Relaxed structures: C2/m CuAl(001) on Fm-3m K2Te(110)

4 cells of CuAl(001) on 2 of K2Te(110), with [010] along [001]; the film is strained by +0.1% and −3.6% in the plane and +1.9% along its normal. The learned potential PET-MAD placed the film on the substrate, for up to three pairs of terminations. DFT then relaxed up to 6 Å on each side of the interface, with the rest of the substrate held and the rest of the film rigid, and the same atoms of each slab alone.

The interface (60 Al, 60 Cu, 28 K and 14 Te atoms), relaxed in r2SCAN+rVV10:
162
Lattice="0 8.1311 0 -11.4991 0 0 0 0 48" pbc="T T F"
K -8.63 1.867 6.572
K -2.88 1.867 6.572
K -8.629 6.262 6.568
K -2.879 6.262 6.568
Te -5.755 8.13 6.638
Te -0.005 8.13 6.638
Te -8.63 4.066 9.309
Te -2.881 4.066 9.309
K -5.752 2.044 9.404
K -0.003 2.044 9.404
K -5.753 6.087 9.406
K -0.003 6.087 9.406
Te -5.75 0 12.232
Te 0 0 12.232
K -8.624 2.033 12.232
K -2.875 2.033 12.232
K -8.624 6.098 12.232
K -2.875 6.098 12.232
K -5.75 2.033 15.106
K 0 2.033 15.106
Te -8.624 4.066 15.106
Te -2.875 4.066 15.106
K -5.75 6.098 15.106
K 0 6.098 15.106
Te -5.75 0 17.981
Te 0 0 17.981
K -8.624 2.033 17.981
K -2.875 2.033 17.981
K -8.624 6.098 17.981
K -2.875 6.098 17.981
K -5.701 2.092 20.792
K -0.04 2.16 20.758
Te -8.616 4.003 20.821
Te -2.868 4.169 20.812
K -5.792 6.022 20.788
K -11.447 6.086 20.812
Te -11.433 0.178 23.49
Te -5.668 8.055 23.499
K -8.506 1.717 23.728
K -2.749 6.497 23.699
K -3.014 2.695 23.884
K -8.76 5.542 23.888
Cu -5.108 1.094 25.787
Cu -0.907 1.072 25.758
Cu -10.851 7.184 25.788
Cu -6.668 7.21 25.765
Cu -10.865 3.176 25.922
Cu -6.658 3.172 25.923
Cu -5.118 5.115 25.916
Cu -0.906 5.115 25.928
Al -3.069 0.993 27.088
Al -8.817 3.102 27.115
Al -1.326 3.062 27.141
Al -3.068 5.19 27.111
Al -8.819 7.289 27.095
Al -6.955 1.101 27.23
Al -7.07 5.222 27.151
Al -1.201 7.188 27.232
Al -4.844 3.083 27.422
Al -10.594 5.202 27.433
Al -10.685 1.122 27.512
Al -4.938 7.167 27.515
Cu -7.044 3.151 28.814
Cu -1.297 5.138 28.814
Cu -8.663 1.102 28.864
Cu -1.341 1.081 28.883
Cu -2.912 3.109 28.856
Cu -8.66 5.185 28.861
Cu -7.089 7.209 28.885
Cu -2.913 7.191 28.862
Al -3.597 1.091 30.133
Al -9.329 3.133 30.113
Al -3.579 5.162 30.112
Al -9.348 7.205 30.135
Cu -10.747 1.099 30.176
Al -6.403 1.105 30.167
Cu -4.993 3.128 30.173
Al -0.645 3.123 30.156
Cu -10.743 5.163 30.173
Al -6.394 5.164 30.158
Cu -4.997 7.193 30.177
Al -0.654 7.183 30.166
Cu -8.636 1.104 31.465
Cu -1.321 1.089 31.516
Cu -7.071 3.122 31.516
Cu -2.886 3.137 31.465
Cu -8.636 5.17 31.465
Cu -1.321 5.155 31.516
Cu -7.071 7.187 31.516
Cu -2.886 7.203 31.465
Al -10.805 1.111 32.816
Al -5.056 3.143 32.816
Al -10.805 5.176 32.816
Al -5.056 7.209 32.816
Al -3.119 1.099 33.02
Al -8.869 3.132 33.02
Al -3.119 5.165 33.02
Al -8.869 7.198 33.02
Al -6.934 1.084 33.23
Al -1.184 3.116 33.23
Al -6.934 5.149 33.23
Al -1.184 7.182 33.23
Cu -4.915 1.105 34.525
Cu -10.665 3.138 34.525
Cu -4.915 5.171 34.525
Cu -10.665 7.204 34.525
Cu -9.098 1.092 34.58
Cu -3.349 3.124 34.58
Cu -9.098 5.157 34.58
Cu -3.349 7.19 34.58
Al -11.342 1.097 35.865
Cu -6.986 1.097 35.88
Al -2.633 1.099 35.896
Al -8.382 3.131 35.896
Al -5.593 3.13 35.865
Cu -1.236 3.129 35.88
Al -11.342 5.163 35.865
Cu -6.986 5.162 35.88
Al -2.633 5.164 35.896
Al -8.382 7.197 35.896
Al -5.593 7.196 35.865
Cu -1.236 7.195 35.88
Cu -9.079 1.098 37.19
Cu -4.879 1.097 37.184
Cu -10.629 3.13 37.184
Cu -3.329 3.131 37.19
Cu -9.079 5.164 37.19
Cu -4.879 5.163 37.184
Cu -10.629 7.196 37.184
Cu -3.329 7.197 37.19
Al -7.057 1.098 38.473
Al -1.307 3.131 38.473
Al -7.057 5.164 38.473
Al -1.307 7.197 38.473
Al -10.884 1.097 38.698
Al -5.134 3.13 38.698
Al -10.884 5.163 38.698
Al -5.134 7.196 38.698
Al -3.187 1.098 38.942
Al -8.936 3.131 38.942
Al -3.187 5.164 38.942
Al -8.936 7.197 38.942
Cu -5.394 1.096 40.292
Cu -1.15 1.096 40.267
Cu -11.143 3.129 40.292
Cu -6.9 3.129 40.267
Cu -5.394 5.162 40.292
Cu -1.15 5.162 40.267
Cu -11.143 7.195 40.292
Cu -6.9 7.195 40.267
Al -7.668 1.097 41.385
Al -1.919 3.13 41.385
Al -7.668 5.162 41.385
Al -1.919 7.195 41.385
Al -10.408 1.097 41.493
Cu -3.277 1.099 41.496
Cu -9.026 3.132 41.496
Al -4.659 3.13 41.493
Al -10.408 5.163 41.493
Cu -3.277 5.164 41.496
Cu -9.026 7.197 41.496
Al -4.659 7.196 41.493

The strained slab of C2/m CuAl(001) alone (60 Al and 60 Cu atoms), relaxed in r2SCAN+rVV10:
120
Lattice="0 8.1311 0 -11.4991 0 0 0 0 28.8" pbc="T T F"
Cu -5.119 1.105 6.618
Cu -0.927 1.105 6.579
Cu -10.868 3.138 6.618
Cu -6.677 3.138 6.579
Cu -5.118 5.171 6.618
Cu -0.927 5.171 6.579
Cu -10.868 7.204 6.618
Cu -6.677 7.203 6.579
Al -7.094 1.105 7.812
Al -3.081 1.105 7.832
Al -8.831 3.139 7.832
Al -1.343 3.138 7.814
Al -7.092 5.171 7.815
Al -3.081 5.171 7.833
Al -8.831 7.203 7.832
Al -1.343 7.203 7.814
Al -10.635 1.105 8.148
Al -4.885 3.138 8.149
Al -10.635 5.171 8.149
Al -4.885 7.204 8.149
Cu -1.308 1.105 9.54
Cu -7.057 3.137 9.539
Cu -1.307 5.17 9.54
Cu -7.057 7.203 9.539
Cu -8.659 1.106 9.562
Cu -2.91 3.139 9.563
Cu -8.66 5.172 9.562
Cu -2.91 7.204 9.563
Al -6.398 1.103 10.845
Al -3.587 1.108 10.814
Al -9.336 3.14 10.814
Al -0.648 3.136 10.846
Al -6.398 5.169 10.846
Al -3.587 5.173 10.815
Al -9.336 7.206 10.814
Al -0.648 7.201 10.846
Cu -10.747 1.105 10.87
Cu -4.997 3.138 10.87
Cu -10.747 5.171 10.871
Cu -4.997 7.204 10.87
Cu -8.64 1.113 12.152
Cu -1.325 1.098 12.204
Cu -7.075 3.131 12.204
Cu -2.89 3.146 12.152
Cu -8.64 5.178 12.152
Cu -1.325 5.163 12.204
Cu -7.075 7.196 12.204
Cu -2.89 7.211 12.152
Al -10.809 1.119 13.503
Al -5.06 3.152 13.503
Al -10.809 5.185 13.503
Al -5.06 7.218 13.503
Al -3.123 1.108 13.708
Al -8.873 3.141 13.708
Al -3.123 5.173 13.708
Al -8.873 7.206 13.708
Al -6.938 1.092 13.918
Al -1.188 3.125 13.918
Al -6.938 5.158 13.918
Al -1.188 7.191 13.918
Cu -4.919 1.114 15.213
Cu -10.669 3.147 15.213
Cu -4.919 5.179 15.213
Cu -10.669 7.212 15.213
Cu -9.102 1.1 15.268
Cu -3.353 3.133 15.268
Cu -9.102 5.166 15.268
Cu -3.353 7.199 15.268
Al -11.346 1.106 16.552
Cu -6.99 1.105 16.567
Al -2.637 1.107 16.584
Al -8.386 3.14 16.584
Al -5.596 3.139 16.552
Cu -1.24 3.138 16.567
Al -11.346 5.172 16.552
Cu -6.99 5.171 16.567
Al -2.637 5.173 16.584
Al -8.386 7.205 16.584
Al -5.596 7.204 16.552
Cu -1.24 7.204 16.567
Cu -9.083 1.107 17.878
Cu -4.883 1.106 17.872
Cu -10.633 3.139 17.872
Cu -3.333 3.14 17.878
Cu -9.083 5.172 17.878
Cu -4.883 5.172 17.872
Cu -10.633 7.204 17.872
Cu -3.333 7.205 17.878
Al -7.061 1.107 19.161
Al -1.311 3.14 19.161
Al -7.061 5.172 19.161
Al -1.311 7.205 19.161
Al -10.888 1.106 19.386
Al -5.138 3.139 19.386
Al -10.888 5.171 19.386
Al -5.138 7.204 19.386
Al -3.191 1.107 19.63
Al -8.94 3.139 19.63
Al -3.191 5.172 19.63
Al -8.94 7.205 19.63
Cu -5.398 1.105 20.98
Cu -1.154 1.105 20.955
Cu -11.147 3.138 20.98
Cu -6.904 3.138 20.955
Cu -5.398 5.17 20.98
Cu -1.154 5.17 20.955
Cu -11.147 7.203 20.98
Cu -6.904 7.203 20.955
Al -7.672 1.106 22.073
Al -1.923 3.138 22.073
Al -7.672 5.171 22.073
Al -1.923 7.204 22.073
Al -10.412 1.106 22.181
Cu -3.281 1.107 22.183
Cu -9.03 3.14 22.183
Al -4.663 3.139 22.181
Al -10.412 5.171 22.181
Cu -3.281 5.173 22.183
Cu -9.03 7.206 22.183
Al -4.663 7.204 22.181

The interface (60 Al, 60 Cu, 28 K and 14 Te atoms), relaxed in r2SCAN+rVV10:
162
Lattice="0 8.1311 0 -11.4991 0 0 0 0 48" pbc="T T F"
K -8.63 1.867 6.608
K -2.88 1.867 6.608
K -8.629 6.262 6.604
K -2.879 6.262 6.604
Te -5.755 8.13 6.674
Te -0.005 8.13 6.674
Te -8.63 4.066 9.345
Te -2.881 4.066 9.345
K -5.752 2.044 9.44
K -0.003 2.044 9.44
K -5.753 6.087 9.442
K -0.003 6.087 9.442
Te -5.75 0 12.267
Te 0 0 12.267
K -8.624 2.033 12.267
K -2.875 2.033 12.267
K -8.624 6.098 12.267
K -2.875 6.098 12.267
K -5.75 2.033 15.142
K 0 2.033 15.142
Te -8.624 4.066 15.142
Te -2.875 4.066 15.142
K -5.75 6.098 15.142
K 0 6.098 15.142
Te -5.75 0 18.017
Te 0 0 18.017
K -8.624 2.033 18.017
K -2.875 2.033 18.017
K -8.624 6.098 18.017
K -2.875 6.098 18.017
K -5.745 2.115 20.819
K -0.043 2.117 20.825
Te -8.644 4.023 20.847
Te -2.894 4.13 20.841
K -11.495 6.039 20.834
K -5.794 6.038 20.841
Te -5.775 0.028 23.545
Te -0.038 0.026 23.545
K -8.655 1.855 23.78
K -2.949 2.459 23.84
K -8.705 5.727 23.843
K -2.907 6.316 23.771
Cu -0.761 1.066 25.833
Cu -6.518 7.159 25.835
Cu -5.142 1.065 25.864
Cu -10.896 3.122 25.932
Cu -6.5 3.124 25.927
Cu -5.15 5.106 25.932
Cu -0.746 5.103 25.929
Cu -10.886 7.16 25.868
Al -1.585 3.082 27.029
Al -7.336 5.144 27.035
Cu -2.951 1.043 27.126
Al -10.077 1.09 27.127
Al -7.337 1.083 27.099
Cu -8.701 3.113 27.119
Al -4.328 3.086 27.056
Al -10.077 5.14 27.065
Cu -2.951 5.115 27.117
Al -4.327 7.139 27.127
Al -1.588 7.146 27.098
Cu -8.7 7.185 27.129
Cu -5.047 1.064 28.423
Cu -0.849 1.065 28.395
Cu -10.798 7.166 28.424
Cu -6.598 7.163 28.395
Cu -10.783 3.122 28.499
Cu -6.619 3.111 28.488
Cu -5.032 5.106 28.497
Cu -0.871 5.117 28.486
Al -3.024 1.047 29.731
Al -8.774 7.185 29.732
Al -8.774 3.081 29.758
Al -3.025 5.154 29.758
Al -6.848 1.054 29.95
Al -1.125 3.077 29.939
Al -6.873 5.149 29.94
Al -1.099 7.173 29.95
Al -10.64 1.081 30.158
Al -4.867 3.103 30.158
Al -10.618 5.126 30.159
Al -4.891 7.15 30.158
Cu -8.631 1.074 31.467
Cu -1.315 1.06 31.522
Cu -7.065 3.093 31.522
Cu -2.882 3.107 31.467
Cu -8.631 5.14 31.467
Cu -1.315 5.126 31.522
Cu -7.065 7.159 31.522
Cu -2.882 7.172 31.467
Cu -10.702 1.065 32.822
Al -6.349 1.067 32.838
Al -3.559 1.066 32.807
Al -9.309 3.099 32.807
Cu -4.953 3.098 32.822
Al -0.599 3.1 32.838
Cu -10.702 5.131 32.822
Al -6.349 5.133 32.838
Al -3.559 5.132 32.807
Al -9.309 7.165 32.807
Cu -4.953 7.164 32.822
Al -0.599 7.166 32.838
Cu -8.591 1.073 34.122
Cu -2.842 3.106 34.122
Cu -8.591 5.139 34.122
Cu -2.842 7.171 34.122
Cu -1.277 1.058 34.173
Cu -7.026 3.091 34.173
Cu -1.277 5.123 34.173
Cu -7.026 7.156 34.173
Al -10.761 1.079 35.473
Al -5.011 3.112 35.473
Al -10.761 5.145 35.473
Al -5.011 7.178 35.473
Al -3.075 1.068 35.678
Al -8.824 3.101 35.678
Al -3.075 5.134 35.678
Al -8.824 7.167 35.678
Al -6.889 1.052 35.888
Al -1.139 3.085 35.888
Al -6.889 5.118 35.888
Al -1.139 7.151 35.888
Cu -9.061 1.067 37.194
Cu -4.868 1.069 37.18
Cu -10.618 3.102 37.18
Cu -3.311 3.1 37.194
Cu -9.061 5.132 37.194
Cu -4.868 5.135 37.18
Cu -10.618 7.168 37.18
Cu -3.311 7.165 37.194
Al -11.313 1.068 38.515
Cu -6.961 1.066 38.476
Al -2.603 1.067 38.54
Al -8.352 3.1 38.54
Al -5.564 3.101 38.515
Cu -1.212 3.099 38.476
Al -11.313 5.134 38.515
Cu -6.961 5.131 38.476
Al -2.603 5.133 38.54
Al -8.352 7.165 38.54
Al -5.564 7.166 38.515
Cu -1.212 7.164 38.476
Cu -4.852 1.067 39.832
Cu -10.602 3.1 39.832
Cu -4.852 5.133 39.832
Cu -10.602 7.165 39.832
Cu -9.064 1.067 39.854
Cu -3.315 3.099 39.854
Cu -9.064 5.132 39.854
Cu -3.315 7.165 39.854
Al -6.957 1.068 41.097
Al -1.207 3.101 41.097
Al -6.957 5.134 41.097
Al -1.207 7.167 41.097
Al -10.926 1.068 41.468
Al -3.003 1.067 41.469
Al -8.753 3.1 41.469
Al -5.177 3.1 41.468
Al -10.926 5.133 41.468
Al -3.003 5.133 41.469
Al -8.753 7.166 41.469
Al -5.177 7.166 41.468

The strained slab of C2/m CuAl(001) alone (60 Al and 60 Cu atoms), relaxed in r2SCAN+rVV10:
120
Lattice="0 8.1311 0 -11.4991 0 0 0 0 28.8" pbc="T T F"
Cu -5.158 1.072 6.598
Cu -0.763 1.071 6.578
Cu -10.908 3.104 6.598
Cu -6.513 3.104 6.578
Cu -5.158 5.137 6.598
Cu -0.763 5.137 6.578
Cu -10.908 7.17 6.598
Cu -6.513 7.17 6.578
Al -10.106 1.072 7.72
Al -7.342 1.072 7.69
Al -4.356 3.104 7.72
Al -1.593 3.104 7.689
Al -10.106 5.137 7.72
Al -7.342 5.137 7.69
Al -4.356 7.17 7.72
Al -1.593 7.17 7.69
Cu -2.966 1.072 7.891
Cu -8.716 3.104 7.891
Cu -2.967 5.137 7.891
Cu -8.716 7.17 7.891
Cu -5.052 1.072 9.185
Cu -0.878 1.071 9.162
Cu -10.802 3.104 9.185
Cu -6.627 3.104 9.162
Cu -5.052 5.137 9.185
Cu -0.878 5.137 9.162
Cu -10.802 7.17 9.185
Cu -6.627 7.17 9.162
Al -3.052 1.073 10.486
Al -8.802 3.106 10.486
Al -3.052 5.139 10.486
Al -8.802 7.172 10.486
Al -6.909 1.071 10.615
Al -1.159 3.103 10.614
Al -6.909 5.136 10.615
Al -1.159 7.169 10.615
Al -10.642 1.072 10.847
Al -4.893 3.105 10.847
Al -10.642 5.137 10.847
Al -4.893 7.17 10.847
Cu -8.653 1.08 12.169
Cu -1.337 1.066 12.224
Cu -7.087 3.099 12.224
Cu -2.904 3.112 12.169
Cu -8.653 5.145 12.169
Cu -1.337 5.132 12.224
Cu -7.087 7.164 12.224
Cu -2.904 7.178 12.169
Cu -10.724 1.071 13.524
Al -6.371 1.073 13.54
Al -3.581 1.072 13.509
Al -9.331 3.105 13.509
Cu -4.974 3.104 13.524
Al -0.621 3.106 13.54
Cu -10.724 5.136 13.524
Al -6.371 5.139 13.54
Al -3.581 5.137 13.509
Al -9.331 7.17 13.509
Cu -4.974 7.169 13.524
Al -0.621 7.171 13.54
Cu -8.613 1.079 14.824
Cu -2.864 3.111 14.824
Cu -8.613 5.144 14.824
Cu -2.864 7.177 14.824
Cu -1.299 1.064 14.876
Cu -7.048 3.096 14.876
Cu -1.299 5.129 14.876
Cu -7.048 7.162 14.876
Al -10.783 1.085 16.175
Al -5.033 3.118 16.175
Al -10.783 5.151 16.175
Al -5.033 7.183 16.175
Al -3.097 1.074 16.38
Al -8.846 3.107 16.38
Al -3.097 5.139 16.38
Al -8.846 7.172 16.38
Al -6.911 1.058 16.59
Al -1.161 3.091 16.59
Al -6.911 5.124 16.59
Al -1.161 7.156 16.59
Cu -9.083 1.072 17.896
Cu -4.89 1.075 17.883
Cu -10.64 3.108 17.883
Cu -3.333 3.105 17.896
Cu -9.083 5.138 17.896
Cu -4.89 5.141 17.883
Cu -10.64 7.173 17.883
Cu -3.333 7.171 17.896
Al -11.335 1.074 19.218
Cu -6.983 1.071 19.178
Al -2.625 1.073 19.242
Al -8.374 3.105 19.242
Al -5.586 3.106 19.218
Cu -1.234 3.104 19.178
Al -11.335 5.139 19.218
Cu -6.983 5.137 19.178
Al -2.625 5.138 19.242
Al -8.374 7.171 19.242
Al -5.586 7.172 19.218
Cu -1.234 7.17 19.178
Cu -4.874 1.073 20.535
Cu -10.623 3.106 20.535
Cu -4.874 5.138 20.535
Cu -10.623 7.171 20.535
Cu -9.086 1.072 20.556
Cu -3.337 3.105 20.556
Cu -9.086 5.138 20.556
Cu -3.337 7.17 20.556
Al -6.979 1.074 21.799
Al -1.229 3.107 21.799
Al -6.979 5.14 21.799
Al -1.229 7.172 21.799
Al -10.948 1.073 22.171
Al -3.025 1.073 22.172
Al -8.774 3.106 22.172
Al -5.199 3.106 22.171
Al -10.948 5.139 22.171
Al -3.025 5.139 22.172
Al -8.774 7.171 22.172
Al -5.199 7.172 22.171

The interface (60 Al, 60 Cu, 28 K and 14 Te atoms), relaxed in r2SCAN+rVV10:
162
Lattice="0 8.1311 0 -11.4991 0 0 0 0 50.4" pbc="T T F"
K -8.63 1.867 7.378
K -2.88 1.867 7.378
K -8.629 6.262 7.374
K -2.879 6.262 7.374
Te -5.755 8.13 7.444
Te -0.005 8.13 7.444
Te -8.63 4.066 10.115
Te -2.881 4.066 10.115
K -5.752 2.044 10.21
K -0.003 2.044 10.21
K -5.753 6.087 10.213
K -0.003 6.087 10.213
Te -5.75 0 13.038
Te 0 0 13.038
K -8.624 2.033 13.038
K -2.875 2.033 13.038
K -8.624 6.098 13.038
K -2.875 6.098 13.038
K -5.75 2.033 15.913
K 0 2.033 15.913
Te -8.624 4.066 15.913
Te -2.875 4.066 15.913
K -5.75 6.098 15.913
K 0 6.098 15.913
Te -5.75 0 18.788
Te 0 0 18.788
K -8.624 2.033 18.788
K -2.875 2.033 18.788
K -8.624 6.098 18.788
K -2.875 6.098 18.788
K -0.031 2.146 21.591
Te -8.646 4.04 21.631
Te -2.896 4.09 21.631
K -5.781 5.983 21.59
K -5.766 1.972 21.669
K -0.016 6.157 21.669
Te -0.038 0.282 24.468
K -8.511 1.908 24.491
K -3.049 2.132 24.497
K -8.797 5.996 24.496
K -2.761 6.22 24.49
Te -5.788 7.847 24.468
Al -0.669 0.939 27.108
Al -6.419 7.193 27.108
Cu -2.161 3.012 27.466
Al -6.542 3.073 27.494
Cu -7.91 5.12 27.466
Al -0.793 5.06 27.495
Cu -7.918 1.058 27.568
Cu -2.169 7.074 27.568
Al -9.242 3.086 27.72
Al -3.493 5.046 27.718
Al -3.407 0.982 27.756
Al -9.158 7.151 27.754
Cu -0.085 3.005 28.617
Cu -5.835 5.128 28.618
Cu -10.086 1.028 28.711
Cu -5.818 1 28.663
Cu -4.319 3.027 28.71
Cu -10.069 5.105 28.71
Cu -4.337 7.104 28.711
Cu -0.069 7.133 28.664
Al -2.297 3.095 30.023
Al -8.048 5.039 30.024
Al -8.065 1.058 30.073
Al -2.316 7.075 30.073
Al -0.431 1.015 30.192
Al -6.18 7.118 30.192
Al -6.108 3.051 30.265
Al -0.358 5.082 30.266
Al -4.188 1.006 30.516
Al -9.97 3.045 30.513
Al -4.22 5.088 30.513
Al -9.937 7.128 30.516
Cu -6.352 1.012 31.811
Cu -2.164 1.018 31.79
Cu -7.924 3.05 31.779
Cu -0.615 3.049 31.813
Cu -6.364 5.085 31.813
Cu -2.174 5.082 31.779
Cu -7.913 7.115 31.79
Cu -0.603 7.122 31.811
Al -11.4 1.018 33.146
Al -8.61 1.017 33.114
Cu -4.254 1.016 33.129
Cu -10.004 3.049 33.129
Al -2.861 3.05 33.114
Al -5.651 3.051 33.146
Al -11.4 5.083 33.146
Al -8.61 5.082 33.114
Cu -4.254 5.081 33.129
Cu -10.004 7.114 33.129
Al -5.651 7.116 33.146
Al -2.861 7.115 33.114
Cu -2.144 1.024 34.429
Cu -7.893 3.056 34.429
Cu -2.144 5.089 34.429
Cu -7.893 7.122 34.429
Cu -6.328 1.008 34.481
Cu -0.578 3.041 34.481
Cu -6.328 5.074 34.481
Cu -0.578 7.107 34.481
Al -4.313 1.03 35.781
Al -10.063 3.063 35.781
Al -4.313 5.096 35.781
Al -10.063 7.128 35.781
Al -8.126 1.019 35.985
Al -2.377 3.051 35.985
Al -8.126 5.084 35.985
Al -2.377 7.117 35.985
Al -0.441 1.003 36.195
Al -6.191 3.036 36.195
Al -0.441 5.068 36.195
Al -6.191 7.101 36.195
Cu -9.922 1.024 37.49
Cu -2.606 1.011 37.545
Cu -8.355 3.044 37.545
Cu -4.172 3.057 37.49
Cu -9.922 5.09 37.49
Cu -2.606 5.077 37.545
Cu -8.355 7.109 37.545
Cu -4.172 7.123 37.49
Al -4.864 1.02 38.824
Cu -0.497 1.016 38.823
Cu -6.247 3.049 38.823
Al -10.614 3.052 38.824
Al -4.864 5.085 38.824
Cu -0.497 5.082 38.823
Al -10.614 7.118 38.824
Cu -6.247 7.114 38.823
Al -7.638 1.016 38.855
Al -1.888 3.049 38.855
Al -7.638 5.081 38.855
Al -1.888 7.114 38.855
Cu -9.915 1.017 40.128
Cu -2.597 1.017 40.106
Cu -8.347 3.05 40.106
Cu -4.165 3.05 40.128
Cu -9.915 5.083 40.128
Cu -2.597 5.082 40.106
Cu -8.347 7.115 40.106
Cu -4.165 7.116 40.128
Al -0.602 1.018 41.494
Al -6.351 3.051 41.494
Al -0.602 5.084 41.494
Al -6.351 7.117 41.494
Al -8.162 1.018 41.835
Al -4.213 1.019 41.805
Al -9.963 3.052 41.805
Al -2.412 3.05 41.835
Al -8.162 5.083 41.835
Al -4.213 5.084 41.805
Al -9.963 7.117 41.805
Al -2.412 7.116 41.835
Cu -10.312 1.017 43.075
Cu -6.15 1.018 43.053
Cu -4.562 3.05 43.075
Cu -0.4 3.05 43.053
Cu -10.312 5.083 43.075
Cu -6.15 5.083 43.053
Cu -4.562 7.116 43.075
Cu -0.4 7.116 43.053

The strained slab of C2/m CuAl(001) alone (60 Al and 60 Cu atoms), relaxed in r2SCAN+rVV10:
120
Lattice="0 8.1311 0 -11.4991 0 0 0 0 28.8" pbc="T T F"
Cu -7.973 1.02 6.6
Al -0.854 1.02 6.597
Al -6.603 3.052 6.597
Cu -2.223 3.052 6.6
Cu -7.973 5.085 6.6
Al -0.854 5.085 6.597
Al -6.603 7.118 6.597
Cu -2.223 7.118 6.6
Al -3.571 1.019 6.715
Al -9.32 3.052 6.715
Al -3.571 5.085 6.715
Al -9.32 7.118 6.715
Cu -10.095 1.019 7.813
Cu -5.863 1.019 7.758
Cu -4.346 3.052 7.813
Cu -0.114 3.052 7.758
Cu -10.095 5.085 7.813
Cu -5.863 5.085 7.758
Cu -4.346 7.118 7.813
Cu -0.114 7.118 7.758
Al -8.063 1.02 9.141
Al -2.313 3.053 9.141
Al -8.063 5.085 9.141
Al -2.313 7.118 9.141
Al -0.377 1.02 9.378
Al -6.126 3.053 9.378
Al -0.377 5.085 9.378
Al -6.127 7.118 9.378
Al -4.201 1.02 9.599
Al -9.95 3.053 9.599
Al -4.201 5.086 9.599
Al -9.95 7.118 9.599
Cu -6.367 1.02 10.921
Cu -2.183 1.02 10.892
Cu -7.933 3.052 10.892
Cu -0.618 3.053 10.921
Cu -6.367 5.086 10.921
Cu -2.183 5.085 10.892
Cu -7.933 7.118 10.892
Cu -0.618 7.119 10.921
Al -8.619 1.019 12.221
Cu -4.263 1.018 12.236
Cu -10.013 3.051 12.236
Al -2.87 3.052 12.221
Al -8.619 5.085 12.221
Cu -4.263 5.084 12.236
Cu -10.013 7.117 12.236
Al -2.87 7.118 12.221
Al -11.409 1.02 12.252
Al -5.659 3.053 12.252
Al -11.409 5.086 12.252
Al -5.659 7.119 12.252
Cu -2.152 1.026 13.536
Cu -7.902 3.059 13.536
Cu -2.152 5.092 13.536
Cu -7.902 7.125 13.536
Cu -6.337 1.011 13.588
Cu -0.587 3.044 13.588
Cu -6.337 5.077 13.588
Cu -0.587 7.109 13.588
Al -4.322 1.032 14.887
Al -10.071 3.065 14.887
Al -4.322 5.098 14.887
Al -10.071 7.131 14.887
Al -8.135 1.021 15.092
Al -2.385 3.054 15.092
Al -8.135 5.087 15.092
Al -2.385 7.12 15.092
Al -0.45 1.006 15.302
Al -6.2 3.038 15.302
Al -0.45 5.071 15.302
Al -6.2 7.104 15.302
Cu -9.931 1.027 16.597
Cu -4.181 3.06 16.597
Cu -9.931 5.093 16.597
Cu -4.181 7.125 16.597
Cu -2.615 1.014 16.652
Cu -8.364 3.046 16.652
Cu -2.615 5.079 16.652
Cu -8.364 7.112 16.652
Al -4.873 1.022 17.931
Cu -0.506 1.019 17.93
Al -10.623 3.055 17.931
Cu -6.256 3.051 17.93
Al -4.873 5.088 17.931
Cu -0.506 5.084 17.93
Al -10.623 7.12 17.931
Cu -6.256 7.117 17.93
Al -7.646 1.018 17.962
Al -1.897 3.051 17.962
Al -7.646 5.084 17.962
Al -1.897 7.117 17.962
Cu -9.923 1.02 19.235
Cu -2.606 1.02 19.213
Cu -8.355 3.052 19.213
Cu -4.174 3.053 19.235
Cu -9.923 5.085 19.235
Cu -2.606 5.085 19.213
Cu -8.355 7.118 19.213
Cu -4.174 7.118 19.235
Al -0.611 1.021 20.601
Al -6.36 3.054 20.601
Al -0.611 5.087 20.601
Al -6.36 7.119 20.601
Al -8.171 1.02 20.942
Al -4.222 1.021 20.912
Al -9.972 3.054 20.912
Al -2.421 3.053 20.942
Al -8.171 5.086 20.942
Al -4.222 5.087 20.912
Al -9.972 7.12 20.912
Al -2.421 7.119 20.942
Cu -10.321 1.02 22.182
Cu -6.159 1.02 22.16
Cu -4.571 3.053 22.182
Cu -0.409 3.053 22.16
Cu -10.321 5.085 22.182
Cu -6.159 5.086 22.16
Cu -4.571 7.118 22.182
Cu -0.409 7.119 22.16
